Ba2BiBr (R-3m)

Ba2BiBr was derived from Ba2BiI (R-3m; itself a constructed crystal) by replacing I by Br.

How was it computed?
VASP relaxed the cell in HSE06, with PBE PAW potentials (Br, Ba_sv_GW, Bi_d), a 520 eV cutoff, Gaussian smearing of 0.02 eV, 25% exact exchange screened at 0.2 1/Å, and energies, forces and stresses corrected to twice the k-points along each axis by r2SCAN's change. That geometry also served for G0W0@r2SCAN (VASP). A copy was also relaxed with r2SCAN (VASP).

Computing times, on virtual CPUs of a shared Intel Xeon server
Method | k-points | One run
HSE06 (VASP) | 3×3×3 | 8.1 min on 1 CPU
r2SCAN (VASP) | 7×7×7 | 3.9 min on 1 CPU
r2SCAN+rVV10 (VASP) | 7×7×7 | 2.7 min on 6 CPUs
SCAN+rVV10 (VASP) | 7×7×7 | 2.5 min on 2 CPUs
DD-RSH-CAM (VASP) | 4×4×4 | 4.5 min on 8 CPUs
G0W0@r2SCAN (VASP) | 4×4×4 | 36 min on 16 CPUs
evGW0@r2SCAN (VASP) | 4×4×4 | 17 min on 16 CPUs
One run is the wall time to compute the 4-atom cell from scratch, at fixed geometry with those k-points, plus any analysis of its bands, orbitals and charges, which differs between methods. One run of DD-RSH-CAM (VASP) leaves out the run for its permittivity. Semilocal runs correct the energies, forces and stresses of HSE06 (VASP) for a coarse k-mesh, and a single run's time leaves them out.

The G0W0@r2SCAN gap is rough, as its basis and k-mesh aren't fully converged. Spin-orbit coupling is left out of the properties listed below, though the crystal holds Bi. The formation energy's elemental references include the Br2 molecule. The HSE06 k-mesh is coarse, which can put its gap about 0.05 eV off.

What does the calculation predict?
Property | HSE06 | G0W0@r2SCAN | r2SCAN
Band gap (eV) | 1.46 | 1.84 | 1.12
Formation energy (eV/atom) | −1.657 | n/a | −1.758
Volume per atom (Å³) | 43.88 | n/a | 43.56
Bulk modulus (GPa) | 20 | n/a | 21

In HSE06 the gap is indirect; the valence edge is mainly Bi p. The self-consistent evGW0@r2SCAN in the program VASP gives a band gap of 1.81 eV.

What is known of its stability?
At 0 K, PBEsol in the program VASP finds no imaginary vibration at the zone centre.

Where are the atoms?
data_Ba2BiBr
_symmetry_space_group_name_H-M 'R-3m'
_symmetry_Int_Tables_number 166
_cell_length_a 5.067
_cell_length_b 5.067
_cell_length_c 23.686
_cell_angle_alpha 90
_cell_angle_beta 90
_cell_angle_gamma 120
loop_
_atom_site_label
_atom_site_fract_x
_atom_site_fract_y
_atom_site_fract_z
Br1 0 0 0.5
Ba1 0 0 0.2556
Bi1 0 0 0